Relaxed structures: Pm-3m PdCu3(111) on R3m InSe(0001)

4 cells of PdCu3(111) on 7 of InSe(0001), with [01-1] along [41-50]; the film is strained by +2.6% and +2.6% in the plane and −1.5% along its normal. The learned potential PET-MAD placed the film on the substrate, for up to three pairs of terminations. DFT then relaxed up to 6 Å on each side of the interface, with the rest of the substrate held and the rest of the film rigid, and the same atoms of each slab alone.

The interface (72 Cu, 42 In, 24 Pd and 42 Se atoms), relaxed in r2SCAN+rVV10:
180
Lattice="-2.011 10.4495 0 -8.044 -6.9663 0 0 0 48" pbc="T T F"
Se -8.039 -6.96 6.55
Se -6.028 -3.477 6.55
Se -8.039 0.006 6.55
Se -4.017 0.006 6.55
Se -6.028 3.489 6.55
Se -2.006 3.489 6.55
Se -4.017 6.972 6.55
In -8.039 -4.638 7.823
In -6.028 -1.155 7.823
In -2.006 -1.155 7.823
In -8.039 2.328 7.823
In -4.017 2.328 7.823
In -6.028 5.812 7.823
In -2.006 5.812 7.823
In -8.044 -4.644 10.618
In -6.033 -1.161 10.618
In -2.011 -1.161 10.618
In -8.044 2.322 10.618
In -4.022 2.322 10.618
In -6.033 5.805 10.618
In -2.011 5.805 10.618
Se -6.033 -3.483 11.889
Se -8.044 0 11.889
Se -4.022 0 11.889
Se 0 0 11.889
Se -6.033 3.483 11.889
Se -2.011 3.483 11.889
Se -4.022 6.966 11.889
Se -8.044 -4.644 14.993
Se -6.033 -1.161 14.993
Se -2.011 -1.161 14.993
Se -8.044 2.322 14.993
Se -4.022 2.322 14.993
Se -6.033 5.805 14.993
Se -2.011 5.805 14.993
In -8.044 -2.322 16.263
In -4.022 -2.322 16.263
In -6.033 1.161 16.263
In -2.011 1.161 16.263
In -8.044 4.644 16.263
In -4.022 4.644 16.263
In -2.011 8.127 16.263
In -8.044 -2.322 19.051
In -4.022 -2.322 19.051
In -6.033 1.161 19.051
In -2.011 1.161 19.051
In -8.044 4.644 19.051
In -4.022 4.644 19.051
In -2.011 8.127 19.051
Se -8.044 -4.644 20.321
Se -6.033 -1.161 20.321
Se -2.011 -1.161 20.321
Se -8.044 2.322 20.321
Se -4.022 2.322 20.321
Se -6.033 5.805 20.321
Se -2.011 5.805 20.321
Se -8.044 -2.322 23.426
Se -4.022 -2.322 23.426
Se -6.033 1.161 23.426
Se -2.011 1.161 23.426
Se -8.044 4.644 23.426
Se -4.022 4.644 23.426
Se -2.011 8.127 23.426
In -6.033 -3.475 24.679
In -8.045 0.003 24.693
In -4.024 -0.002 24.696
In -0.003 -0.002 24.673
In -6.025 3.48 24.686
In -2.013 3.485 24.69
In -4.024 6.966 24.703
In -5.983 -3.429 27.466
In -8.035 0.043 27.499
In -4.014 -0.038 27.507
In -10.042 3.431 27.45
In -5.922 3.427 27.479
In -1.98 3.494 27.488
In -4.003 6.881 27.518
Se -7.992 4.637 28.648
Se -8.014 -2.292 28.823
Se -1.964 1.14 28.797
Se -3.978 -2.361 28.927
Se -5.995 1.137 28.926
Se -2.035 8.121 28.881
Se -3.961 4.575 28.964
Pd -6.766 -0.3 31.084
Pd -2.769 3.168 31.076
Pd -7.813 4.898 31.101
Pd -3.755 8.391 31.083
Cu -8.3 -4.714 31.219
Cu -6.269 -2.931 31.205
Cu -8.796 -2.039 31.168
Cu -4.282 -1.226 31.167
Cu -9.3 0.53 31.176
Cu -2.218 0.564 31.157
Cu -4.801 1.476 31.179
Cu -7.247 2.32 31.204
Cu -9.818 3.197 31.225
Cu -5.3 4.039 31.177
Cu -3.212 5.789 31.188
Cu -5.826 6.678 31.175
Cu -7.256 -5.825 33.231
Cu -5.286 -4.108 33.203
Pd -7.797 -3.221 33.222
Cu -3.223 -2.327 33.192
Cu -5.792 -1.459 33.196
Cu -8.27 -0.599 33.182
Cu -1.261 -0.608 33.2
Pd -3.763 0.267 33.176
Cu -6.283 1.113 33.214
Pd -8.777 2.008 33.217
Cu -1.788 2.041 33.195
Cu -4.264 2.893 33.194
Cu -6.783 3.779 33.208
Cu -2.256 4.61 33.19
Pd -4.776 5.522 33.202
Cu -2.769 7.248 33.199
Pd -4.759 -2.622 35.248
Cu -6.773 -4.362 35.277
Cu -7.279 -1.748 35.265
Cu -2.761 -0.874 35.264
Cu -5.263 -0.011 35.261
Cu -7.782 0.853 35.269
Pd -0.756 0.87 35.255
Cu -3.267 1.73 35.256
Pd -5.774 2.6 35.256
Cu -8.289 3.473 35.276
Cu -1.259 3.476 35.271
Cu -3.764 4.348 35.256
Cu -6.272 5.215 35.272
Pd -1.749 6.087 35.252
Cu -4.259 6.964 35.267
Cu -2.257 8.701 35.263
Cu -8.284 -4.647 37.325
Cu -6.278 -2.906 37.322
Cu -8.784 -2.038 37.322
Cu -4.262 -1.163 37.325
Pd -6.776 -0.293 37.335
Cu -9.289 0.578 37.325
Cu -2.256 0.577 37.322
Cu -4.762 1.445 37.322
Cu -7.284 2.318 37.322
Cu -9.79 3.187 37.322
Pd -2.754 3.19 37.335
Cu -5.267 4.061 37.325
Pd -7.781 4.931 37.335
Cu -3.262 5.801 37.322
Cu -5.768 6.67 37.322
Pd -3.759 8.415 37.335
Cu -7.296 -5.811 39.383
Cu -5.263 -4.051 39.382
Pd -7.782 -3.194 39.394
Cu -3.274 -2.328 39.383
Cu -5.76 -1.467 39.383
Cu -8.301 -0.586 39.383
Cu -1.242 -0.568 39.382
Pd -3.76 0.289 39.394
Cu -6.269 1.174 39.382
Pd -8.787 2.031 39.394
Cu -1.738 2.016 39.383
Cu -4.279 2.897 39.383
Cu -6.766 3.758 39.383
Cu -2.247 4.657 39.382
Pd -4.765 5.514 39.394
Cu -2.744 7.241 39.383
Cu -6.744 -4.397 41.403
Cu -7.264 -1.698 41.405
Cu -2.722 -0.913 41.403
Cu -5.319 -0.012 41.402
Cu -7.749 0.828 41.403
Cu -3.242 1.785 41.405
Cu -8.269 3.526 41.405
Cu -1.297 3.471 41.402
Cu -3.727 4.311 41.403
Cu -6.324 5.213 41.402
Cu -4.247 7.01 41.405
Cu -2.302 8.696 41.402
Pd -4.766 -2.615 41.465
Pd -0.744 0.868 41.465
Pd -5.772 2.61 41.465
Pd -1.75 6.093 41.465

The strained slab of Pm-3m PdCu3(111) alone (72 Cu and 24 Pd atoms), relaxed in r2SCAN+rVV10:
96
Lattice="-2.011 10.4495 0 -8.044 -6.9663 0 0 0 24" pbc="T T F"
Pd -6.779 -0.299 6.832
Pd -2.756 3.183 6.832
Pd -7.784 4.924 6.833
Pd -3.764 8.407 6.833
Cu -8.305 -4.702 6.892
Cu -6.232 -2.905 6.892
Cu -8.818 -2.007 6.892
Cu -4.283 -1.222 6.895
Cu -9.309 0.521 6.893
Cu -2.205 0.578 6.893
Cu -4.799 1.481 6.895
Cu -7.229 2.322 6.893
Cu -9.829 3.219 6.891
Cu -5.284 4.01 6.892
Cu -3.209 5.803 6.892
Cu -5.809 6.702 6.895
Cu -7.263 -5.815 8.915
Cu -5.277 -4.091 8.915
Pd -7.783 -3.205 8.904
Cu -3.241 -2.329 8.917
Cu -5.785 -1.45 8.915
Cu -8.271 -0.59 8.914
Cu -1.252 -0.607 8.915
Pd -3.76 0.279 8.902
Cu -6.28 1.132 8.916
Pd -8.787 2.021 8.9
Cu -1.763 2.034 8.915
Cu -4.25 2.896 8.915
Cu -6.787 3.776 8.915
Cu -2.258 4.616 8.914
Pd -4.764 5.506 8.903
Cu -2.767 7.26 8.915
Cu -6.782 -4.364 10.974
Pd -4.767 -2.625 10.961
Cu -7.282 -1.755 10.973
Cu -2.759 -0.88 10.975
Cu -5.268 -0.012 10.973
Cu -7.787 0.86 10.973
Pd -0.745 0.859 10.96
Cu -3.26 1.728 10.973
Pd -5.774 2.599 10.96
Cu -8.288 3.469 10.972
Cu -1.249 3.471 10.973
Cu -3.764 4.344 10.974
Cu -6.274 5.213 10.972
Pd -1.751 6.082 10.96
Cu -4.266 6.953 10.974
Cu -2.252 8.697 10.971
Cu -8.287 -4.656 13.027
Cu -6.281 -2.916 13.025
Cu -8.787 -2.047 13.025
Cu -4.265 -1.172 13.027
Pd -6.779 -0.302 13.037
Cu -9.292 0.569 13.027
Cu -2.259 0.567 13.025
Cu -4.765 1.436 13.025
Cu -7.287 2.309 13.025
Cu -9.793 3.178 13.025
Pd -2.757 3.181 13.037
Cu -5.27 4.052 13.027
Pd -7.784 4.922 13.037
Cu -3.265 5.792 13.025
Cu -5.771 6.661 13.025
Pd -3.762 8.406 13.037
Cu -7.299 -5.82 15.086
Cu -5.266 -4.06 15.085
Pd -7.785 -3.203 15.097
Cu -3.277 -2.337 15.086
Cu -5.763 -1.476 15.085
Cu -8.304 -0.595 15.086
Cu -1.244 -0.577 15.085
Pd -3.763 0.28 15.097
Cu -6.272 1.164 15.085
Pd -8.79 2.022 15.097
Cu -1.741 2.007 15.085
Cu -4.282 2.888 15.086
Cu -6.769 3.749 15.085
Cu -2.25 4.648 15.085
Pd -4.768 5.505 15.097
Cu -2.747 7.232 15.085
Cu -6.747 -4.406 17.105
Cu -7.267 -1.707 17.107
Cu -2.724 -0.922 17.105
Cu -5.322 -0.021 17.104
Cu -7.752 0.819 17.105
Cu -3.245 1.776 17.107
Cu -8.272 3.517 17.107
Cu -1.3 3.462 17.104
Cu -3.73 4.302 17.105
Cu -6.327 5.204 17.104
Cu -4.25 7 17.107
Cu -2.305 8.687 17.104
Pd -4.769 -2.624 17.168
Pd -0.747 0.859 17.168
Pd -5.775 2.601 17.168
Pd -1.753 6.084 17.168
